Relaxed structures: amorphous Mg69Ca31

A learned potential made each cell by melting and quenching, and DFT then relaxed it at 0 K.

A cell of the glass, with its volume free (31 Ca and 69 Mg atoms), relaxed in r2SCAN:
100
Lattice="14.2032 0 0 0 14.2032 0 0 0 14.2032" pbc="T T T"
Mg 7.016 7.709 0.245
Mg 6.102 0.262 0.534
Ca 5.672 10.983 0.667
Ca 10.016 9.019 0.819
Mg 11.9 0.052 1.054
Mg 2.113 11.151 1.209
Mg 3.744 2.594 1.308
Mg 9.099 12.214 1.379
Ca 1.304 5.231 1.511
Mg 12.775 7.314 1.746
Mg 12.559 3.052 1.787
Ca 10.051 5.357 2.045
Mg 1.376 8.433 1.991
Ca 9.11 1.733 2.148
Ca 4.723 6.043 2.145
Mg 0.418 13.843 2.323
Ca 12.793 10.904 2.357
Ca 3.606 13.689 2.956
Mg 6.016 1.854 3.153
Ca 7.622 8.015 3.631
Mg 10.451 13.48 3.747
Ca 1.074 2.512 3.841
Mg 7.213 4.459 3.862
Ca 3.85 9.306 3.994
Ca 6.949 12.706 4.008
Mg 12.973 5.388 4.082
Mg 9.609 10.615 4.062
Mg 11.164 7.981 4.155
Mg 4.067 3.737 4.442
Mg 1.217 11.49 4.38
Mg 11.363 2.645 4.57
Mg 0.089 8.457 4.588
Mg 1.937 5.93 4.957
Mg 5.181 6.63 5.528
Ca 13.031 14.023 5.549
Mg 12.355 10.565 5.709
Mg 4.93 0.85 5.82
Ca 8.245 1.527 5.8
Mg 1.995 14.157 5.801
Mg 4.009 11.977 5.944
Ca 9.657 5.335 6.047
Mg 6.734 10.054 6.167
Mg 9.582 8.908 6.651
Mg 5.953 3.895 6.826
Ca 13.762 3.786 6.94
Ca 9.824 12.492 6.922
Mg 2.852 2.652 7.006
Mg 1.953 8.107 7.133
Ca 12.721 7.413 7.303
Mg 11.014 1.953 7.647
Mg 6.335 12.904 7.634
Mg 3.599 5.497 7.799
Ca 0.757 11.519 7.851
Mg 0.644 0.941 8.255
Mg 8.258 3.323 8.63
Ca 6.797 6.95 8.587
Ca 4.316 9.98 8.592
Mg 11.704 10.331 8.731
Mg 3.374 13.634 8.711
Mg 5.573 1.521 8.815
Mg 10.981 4.7 9.053
Mg 0.917 5.845 9.125
Mg 12.355 13.821 9.087
Mg 8.45 0.149 9.254
Mg 10.016 7.485 9.345
Ca 8.1 10.451 9.38
Mg 0.646 8.797 9.965
Mg 5.57 4.244 10.132
Ca 2.573 3.06 10.233
Mg 3.46 7.099 10.406
Mg 10.278 2.02 10.598
Ca 13.305 3.202 10.728
Mg 10.34 12.402 10.693
Mg 12.644 6.732 10.761
Mg 13.373 11.535 11.029
Mg 8.586 4.979 11.097
Mg 1.121 14.168 11.097
Mg 7.312 2.134 11.345
Ca 5.85 13.034 11.253
Mg 10.966 9.387 11.547
Mg 8.314 8.037 11.734
Mg 5.686 9.45 11.654
Ca 2.559 11.105 11.712
Mg 1.114 5.852 12.144
Mg 5.891 6.38 12.077
Mg 12.304 0.261 12.177
Mg 4.583 1.806 12.499
Mg 8.387 10.924 12.76
Mg 10.457 6.448 12.953
Ca 9.037 0.055 13.054
Mg 3.677 4.625 13.17
Ca 13.816 8.943 13.295
Mg 10.604 3.119 13.43
Mg 11.395 11.722 13.473
Mg 12.904 5.141 13.738
Ca 3.399 8.073 13.691
Mg 0.111 12.686 13.736
Ca 0.827 2.072 13.816
Mg 3.14 13.703 13.875
Ca 7 3.935 14.193

A cell of the glass, with its volume free (31 Ca and 69 Mg atoms), relaxed in r2SCAN:
100
Lattice="14.1634 0 0 0 14.1634 0 0 0 14.1634" pbc="T T T"
Ca 12.132 1.781 0.039
Mg 11.31 5.162 0.207
Mg 5.111 7.114 0.466
Mg 6.559 4.453 0.714
Ca 10.794 9.914 0.79
Mg 6.097 13.046 1.117
Ca 2.38 11.866 1.237
Mg 13.044 12.763 1.177
Mg 0.907 0.945 1.57
Ca 8.686 6.715 1.781
Mg 13.968 9.968 1.928
Ca 3.58 3.979 2.033
Ca 13.896 4.276 2.1
Ca 7.386 10.012 2.108
Ca 9.481 13.369 2.147
Mg 7.077 1.742 2.255
Mg 4.16 9.334 2.376
Mg 12.006 7.198 2.679
Ca 3.93 0.441 2.847
Ca 10.12 3.305 2.848
Ca 1.629 7.385 2.962
Mg 12.502 0.822 3.33
Mg 5.317 6.762 3.448
Mg 7.015 4.37 3.637
Mg 11.883 11.92 3.894
Mg 0.618 13.049 3.949
Mg 5.271 11.62 4.028
Mg 10.217 9.197 4.313
Mg 2.201 10.576 4.451
Mg 6.83 0.04 4.839
Mg 13.208 9.324 4.763
Ca 1.197 2.176 4.856
Mg 8.52 11.585 4.94
Mg 4.929 2.593 5.044
Mg 7.22 8.556 5.138
Mg 10.108 0.231 5.29
Ca 13.288 5.967 5.514
Mg 11.909 2.934 5.592
Mg 4.258 8.635 5.681
Mg 8.434 2.775 5.809
Ca 9.622 6.135 5.759
Ca 2.672 5.387 5.967
Ca 3.521 13.56 6.193
Mg 12.959 0.078 6.483
Ca 6.075 5.446 6.47
Mg 1.257 8.552 6.549
Mg 0.172 11.545 6.621
Mg 11.189 11.513 6.763
Mg 6.007 10.961 6.922
Mg 11.889 8.554 7.531
Mg 8.865 9.681 7.466
Mg 6.302 1.982 7.735
Mg 3.387 2.579 7.711
Ca 8.293 13.248 7.846
Mg 3.092 10.697 7.976
Ca 0.1 3.206 8.206
Ca 10.567 2.045 8.417
Mg 11.662 5.364 8.477
Mg 3.406 7.543 8.497
Mg 6.599 7.817 8.573
Mg 8.304 4.546 8.675
Mg 0.327 6.674 8.663
Ca 1.24 13.749 8.964
Mg 4.987 13.487 9.126
Mg 0.155 10.071 9.262
Mg 9.523 7.258 9.397
Mg 5.159 4.721 9.512
Ca 12.076 12.982 9.738
Ca 6.458 10.664 10.285
Mg 2.36 5.092 10.362
Mg 12.448 7.929 10.526
Ca 10.037 10.204 10.758
Ca 3.345 1.794 10.853
Ca 7.17 2.202 10.9
Mg 13.366 1.714 10.975
Mg 8.679 13.288 10.983
Mg 10.32 4.386 11.078
Mg 1.2 7.926 11.319
Ca 2.805 11.457 11.379
Ca 4.458 7.786 11.525
Mg 10.356 1.419 11.581
Ca 13.494 4.965 11.755
Ca 7.449 5.807 11.851
Mg 5.753 13.432 12.182
Mg 10.443 7.315 12.576
Ca 13.57 10.573 12.602
Mg 4.426 4.463 12.661
Mg 0.43 13.831 12.728
Mg 11.005 12.891 13.02
Mg 7.709 8.759 13.081
Mg 1.475 2.877 13.427
Mg 8.152 11.658 13.432
Mg 8.291 0.514 13.642
Mg 5.157 10.469 13.649
Mg 3.217 0.239 13.703
Mg 2.053 5.963 13.745
Mg 9.015 3.361 13.769
Mg 5.544 1.893 13.857
Mg 2.263 8.939 14.002
Mg 13.454 7.5 14.071

A cell of the glass, with its volume free (31 Ca and 69 Mg atoms), relaxed in r2SCAN:
100
Lattice="14.2046 0 0 0 14.2046 0 0 0 14.2046" pbc="T T T"
Mg 12.661 1.115 0.218
Ca 4.208 8.708 0.192
Ca 13.828 7.874 0.51
Ca 1.206 11.098 0.669
Mg 6.164 5.859 0.812
Ca 7.672 2.885 1.086
Mg 4.023 2.251 1.243
Ca 2.751 5.427 1.209
Mg 4.478 12.226 1.445
Ca 9.889 6.16 1.48
Ca 10.806 10.202 1.457
Mg 11.678 3.344 2.15
Mg 7.156 8.562 2.155
Ca 0.751 2.56 2.262
Mg 2.666 14.082 2.717
Ca 13.395 13.262 2.805
Ca 10.097 0.677 2.9
Ca 7.54 11.819 2.913
Mg 5.929 0.735 3.048
Mg 1.949 8.333 3
Mg 13.793 5.52 3.082
Mg 5.4 4.072 3.27
Mg 4.792 7.024 3.425
Mg 4.651 9.977 3.38
Mg 13.517 10.015 3.77
Mg 11.77 7.62 3.882
Mg 7.737 6.009 4.035
Mg 1.948 11.39 4.011
Mg 9.181 8.863 4.288
Mg 3.277 2.443 4.368
Mg 7.996 2.969 4.572
Mg 2.504 5.43 4.6
Mg 10.478 11.983 4.574
Mg 12.897 1.827 4.795
Ca 10.955 4.652 5.156
Mg 7.873 14.029 5.307
Mg 1.443 0.434 5.409
Ca 4.694 12.715 5.35
Mg 0.08 7.426 5.511
Mg 6.449 8.497 5.478
Mg 0.209 4.092 5.998
Mg 10.257 1.265 6.084
Mg 5.59 1.829 6.13
Ca 3.265 8.882 6.24
Mg 7.752 10.995 6.247
Ca 5.472 5.254 6.562
Ca 11.457 9.587 6.681
Ca 12.897 13.199 6.719
Mg 1.828 12.028 7.067
Mg 2.827 3.195 7.335
Ca 8.967 6.885 7.32
Mg 8.249 3.156 7.64
Mg 9.911 12.554 7.599
Mg 1.915 6.224 7.652
Mg 12.246 2.953 7.755
Mg 12.602 6.305 7.83
Mg 3.492 0.223 8.002
Mg 0.562 1.265 8.151
Ca 7.061 13.871 8.445
Mg 6.074 7.975 8.634
Ca 0.361 9.208 8.747
Mg 10.26 1.192 8.949
Ca 4.558 11.167 9.037
Mg 5.345 2.523 9.101
Mg 8.335 10.29 9.113
Mg 12.125 11.507 9.646
Mg 3.823 5.028 9.741
Ca 0.4 4.283 9.825
Mg 7.002 5.009 9.771
Mg 3.373 8.052 9.839
Mg 11.227 8.398 9.776
Ca 10.591 4.655 10.23
Mg 2.472 1.883 10.417
Ca 1.216 12.563 10.425
Mg 8.428 7.502 10.646
Mg 9.899 13.172 10.694
Mg 4.691 0.051 10.984
Ca 12.833 1.219 11.099
Mg 13.58 7.062 11.212
Ca 7.911 1.805 11.325
Mg 6.167 9.506 11.398
Mg 7.028 12.419 11.465
Mg 5.433 6.655 11.894
Mg 1.797 9.379 12.027
Mg 13.037 9.859 12.071
Mg 2.236 6.278 12.185
Ca 9.687 10.324 12.168
Ca 4.924 3.442 12.537
Mg 4.057 11.653 12.567
Mg 8.214 5.054 12.695
Mg 10.873 7.265 12.724
Mg 1.655 3.31 12.972
Mg 12.515 12.547 13.087
Mg 10.346 2.814 13.401
Mg 7.792 7.968 13.549
Ca 2.068 0.19 13.559
Ca 13.028 4.633 13.575
Mg 5.857 0.123 13.946
Ca 9.301 13.604 13.921
Mg 6.864 10.904 14.104

A cell of the glass, with its volume free (31 Ca and 69 Mg atoms), relaxed in r2SCAN:
100
Lattice="14.2029 0 0 0 14.2029 0 0 0 14.2029" pbc="T T T"
Mg 11.09 2.68 0.136
Mg 13.613 7.299 0.19
Mg 7.037 9.292 0.366
Mg 10.12 9.583 0.434
Mg 1.771 12.349 0.366
Ca 12.272 13.815 0.409
Mg 7.898 3.477 0.608
Mg 4.743 2.742 1.027
Mg 8.503 12.178 0.954
Mg 6.611 0.406 1.058
Ca 2.258 5.573 1.128
Mg 13.046 10.275 1.2
Ca 1.476 1.572 1.354
Mg 12.977 4.642 1.72
Mg 8.146 6.686 1.676
Ca 4.952 11.634 1.837
Mg 9.485 0.813 2.003
Mg 5.097 7.839 2.246
Ca 1.942 9.364 2.323
Mg 10.123 4.102 2.604
Mg 5.894 4.87 2.757
Ca 11.183 7.698 3.013
Mg 0.213 12.783 2.95
Ca 10.879 11.887 3.385
Mg 0.11 6.863 3.502
Mg 3.438 3.422 3.609
Ca 12.264 1.637 3.676
Mg 7.523 2.287 3.718
Ca 7.784 9.633 3.684
Mg 7.584 13.249 3.816
Mg 0.603 3.829 3.902
Ca 4.527 0.499 3.978
Mg 3.159 6.313 4.242
Mg 13.577 10.137 4.367
Mg 8.456 5.39 4.513
Mg 1.342 0.956 4.715
Mg 4.341 9.294 4.796
Mg 12.04 5.008 4.93
Mg 6.09 6.827 5.087
Mg 2.236 11.749 5.06
Mg 5.789 3.774 5.715
Mg 1.63 8.443 5.695
Mg 5.397 11.94 5.739
Mg 9.926 14.18 5.724
Mg 12.924 7.754 6.077
Mg 0.791 5.474 6.301
Ca 13.407 13.239 6.282
Mg 2.633 3.057 6.479
Mg 8.377 11.707 6.47
Mg 11.168 10.492 6.55
Mg 13.6 2.746 6.709
Ca 9.628 3.177 6.69
Ca 9.79 7.404 6.666
Mg 6.854 0.576 6.758
Ca 6.567 9.076 7.27
Mg 14.127 10.275 7.431
Ca 3.842 6.267 7.638
Ca 3.236 13.992 7.609
Mg 12.335 5.424 8.069
Ca 3.151 10.125 8.12
Mg 11.616 0.947 8.217
Mg 4.979 2.714 8.431
Ca 7.301 5.552 8.511
Mg 0.757 7.374 8.512
Mg 6.047 11.826 8.885
Mg 12.111 8.583 8.967
Mg 0.201 1.137 9.32
Mg 11.995 11.744 9.304
Ca 9.031 13.56 9.278
Ca 1.349 4.148 9.448
Mg 0.738 12.464 9.384
Mg 7.76 2.445 9.661
Ca 9.11 9.888 9.699
Mg 10.122 6.581 10.149
Mg 5.804 0.209 10.331
Mg 0.506 9.504 10.42
Ca 11.019 3.363 10.461
Mg 3.135 1.44 10.555
Mg 4.824 4.691 10.639
Ca 5.587 8.361 10.747
Mg 13.18 6.411 10.99
Mg 12.068 0.216 11.222
Ca 3.18 11.735 11.495
Ca 2.273 6.841 11.718
Mg 8.075 4.691 11.766
Mg 11.684 8.877 12.054
Mg 0.986 0.349 12.313
Ca 13.496 11.679 12.306
Mg 10.219 11.831 12.337
Mg 5.955 2.466 12.4
Mg 8.497 7.913 12.41
Ca 6.751 11.791 12.36
Ca 8.896 0.826 12.675
Mg 3.001 3.375 12.818
Ca 13.897 3.558 12.777
Mg 1.202 9.444 13.374
Mg 4.086 0.191 13.483
Ca 5.633 5.896 13.678
Ca 10.678 5.851 13.652
Mg 4.106 9.115 13.764

A cell of the glass, with its volume free (31 Ca and 69 Mg atoms), relaxed in r2SCAN:
100
Lattice="14.2203 0 0 0 14.2203 0 0 0 14.2203" pbc="T T T"
Mg 11.071 11.217 0.05
Mg 3.092 12.958 0.223
Ca 4.345 5.372 0.595
Mg 1.504 9.96 0.766
Mg 8.274 12.773 1.217
Mg 10.876 14.08 1.195
Ca 13.279 2.362 1.408
Ca 14.038 12.695 1.614
Ca 6.546 1.367 1.674
Ca 0.705 6.196 1.779
Ca 9.961 8.385 1.865
Ca 2.726 1.902 1.995
Mg 6.378 8.321 2.004
Mg 11.517 5.31 2.089
Mg 3.402 8.335 2.116
Ca 5.233 11.446 2.094
Ca 7.838 5.153 2.176
Mg 10.059 2.463 2.621
Mg 13.255 9.299 2.84
Mg 10.922 11.541 2.992
Mg 2.816 13.118 3.45
Mg 4.747 6.349 3.809
Mg 1.758 10.375 3.787
Mg 8.063 10.856 3.775
Mg 8.841 14.056 3.807
Mg 11.809 0.186 4.006
Mg 5.129 3.432 3.997
Mg 0.469 0.727 4.432
Mg 13.011 6.585 4.615
Mg 8.077 2.843 4.745
Mg 1.91 7.454 4.704
Mg 7.725 7.963 4.657
Mg 13.338 11.857 4.845
Ca 1.773 4.099 4.899
Mg 9.838 5.728 4.927
Ca 12.18 3.321 5.175
Ca 4.814 9.529 5.163
Mg 3.373 1.215 5.307
Ca 5.951 13.406 5.332
Ca 10.856 9.043 5.578
Mg 6.737 5.426 5.885
Mg 10.389 12.305 5.852
Mg 14.12 9.216 6.078
Ca 1.89 12.283 6.645
Mg 3.946 6.119 6.763
Mg 12.789 0.005 6.972
Ca 9.527 0.956 7.131
Ca 5.856 2.495 7.176
Ca 7.811 10.618 7.183
Mg 1.204 1.549 7.27
Mg 2.559 8.861 7.373
Mg 8.985 4.209 7.634
Ca 0.468 6.213 7.586
Mg 8.489 7.323 7.606
Mg 11.368 6.196 7.695
Mg 12.673 11.236 7.858
Mg 5.602 8.208 8.322
Mg 2.875 3.861 8.409
Mg 3.571 0.304 8.486
Ca 13.113 3.077 8.641
Mg 10.091 12.3 8.987
Mg 6.123 5.191 9.112
Mg 10.558 9.167 9.17
Ca 6.626 13.512 9.475
Mg 2.999 7.084 9.707
Ca 3.813 10.87 9.733
Ca 0.327 9.243 9.943
Ca 0.187 13.552 9.908
Mg 8.146 2.239 10.005
Mg 11.147 0.745 10.209
Mg 5.003 2.281 10.322
Mg 1.859 2.22 10.649
Ca 10.639 4.249 10.584
Mg 8.581 6.824 10.607
Mg 0.496 5.22 10.833
Mg 12.108 7.038 10.774
Ca 7.348 9.944 10.77
Mg 12.097 11.178 11.184
Mg 5.455 7.149 11.334
Mg 3.611 4.697 11.452
Mg 3.583 13.792 11.464
Mg 13.245 2.374 11.946
Ca 9.231 12.94 12.193
Ca 6.974 4.296 12.443
Mg 10.067 9.011 12.38
Mg 6.772 1.014 12.504
Mg 0.96 11.605 12.509
Mg 1.919 7.108 12.845
Mg 12.507 13.763 12.88
Mg 5.929 12.458 13.016
Mg 1.146 0.619 13.213
Mg 4.071 2.146 13.197
Mg 12.875 5.101 13.321
Ca 4.312 9.523 13.294
Ca 9.991 2.34 13.476
Mg 1.464 3.817 13.529
Mg 10.048 6.015 13.478
Mg 7.391 7.41 13.545
Ca 13.096 8.594 13.618
Mg 7.796 10.259 14.2

A cell of the glass, with its volume free (31 Ca and 69 Mg atoms), relaxed in r2SCAN:
100
Lattice="14.1585 0 0 0 14.1585 0 0 0 14.1585" pbc="T T T"
Mg 10.624 4.274 0.209
Ca 3.905 13.137 0.714
Ca 6.516 9.911 0.818
Mg 12.021 13.052 0.852
Mg 9.337 11.457 0.988
Mg 5.223 2.611 1.132
Ca 0.683 11.146 1.1
Mg 0.79 0.508 1.208
Ca 5.306 6.201 1.376
Ca 1.688 6.981 1.444
Ca 9.203 7.479 1.388
Mg 12.55 7.1 1.738
Mg 13.656 3.577 1.804
Mg 8.038 4.132 2.044
Mg 7.786 1.029 2.142
Mg 10.988 1.845 2.067
Mg 3.595 9.802 2.563
Mg 11.754 10.459 2.769
Mg 3.097 4.16 3.026
Mg 10.987 4.807 3.185
Ca 6.31 12.146 3.506
Mg 13.18 14.066 3.49
Ca 9.963 13.264 3.732
Mg 8.866 9.828 3.761
Mg 6.265 8.415 3.878
Ca 5.008 1.493 4.212
Ca 0.629 9.101 4.244
Ca 2.157 12.808 4.159
Mg 1.186 2.07 4.253
Mg 3.504 7.075 4.334
Mg 8.483 6.246 4.429
Mg 11.213 7.842 4.357
Mg 5.908 4.807 4.62
Ca 0.035 5.452 4.555
Mg 12.3 2.48 4.959
Ca 8.897 2.619 5.036
Mg 12.901 11.663 5.293
Mg 3.974 10.037 5.459
Mg 11.136 5.338 6.187
Mg 10.135 11.092 6.224
Mg 7.57 13.865 6.191
Mg 6.843 10.493 6.419
Ca 3.139 4.495 6.484
Mg 4.673 12.897 6.51
Mg 14.093 14.096 6.526
Mg 5.652 7.447 6.68
Mg 10.899 0.025 6.837
Mg 2.847 1.114 6.765
Mg 1.344 11.157 6.954
Ca 9.041 8.143 7.134
Mg 5.701 2.37 7.335
Mg 0.303 2.769 7.272
Ca 12.776 8.611 7.288
Ca 2.354 7.978 7.55
Ca 7.923 4.795 7.686
Mg 14.14 5.584 7.806
Mg 11.421 2.812 8.071
Mg 8.545 1.433 8.483
Mg 4.418 10.672 8.512
Ca 12.417 11.784 8.692
Ca 8.45 11.999 8.943
Mg 5.647 14.075 9.196
Ca 11.275 6.011 9.395
Ca 2.348 13.241 9.395
Mg 6.718 8.904 9.464
Mg 13.611 0.798 9.563
Ca 4.907 5.924 9.651
Mg 1.056 10.132 9.807
Ca 2.791 2.856 10.002
Mg 10.287 9.33 10.062
Mg 13.579 3.748 10.243
Mg 6.533 2.931 10.29
Mg 1.309 6.422 10.29
Mg 10.794 0.173 10.368
Mg 8.184 6.521 10.52
Mg 13.003 8.352 10.69
Mg 3.604 8.841 10.791
Ca 9.85 3.351 11.196
Mg 7.844 0.252 11.291
Ca 5.778 11.472 11.637
Ca 13.335 12.36 11.975
Mg 9.678 11.958 12.079
Mg 4.874 0.997 12.198
Mg 2.414 11.432 12.23
Mg 5.904 7.64 12.44
Mg 8.483 9.152 12.423
Mg 1.809 0.274 12.451
Mg 10.51 6.752 12.474
Mg 5.205 4.227 12.604
Mg 3.113 6.37 12.649
Mg 0.894 8.761 12.693
Ca 12.891 1.825 12.984
Ca 13.517 5.676 13.015
Mg 7.852 5.417 13.307
Mg 7.541 2.38 13.469
Mg 9.873 0.527 13.635
Ca 11.762 9.533 13.61
Mg 3.616 9.229 13.835
Ca 2.257 3.27 13.884
Mg 7.123 13.338 14.091
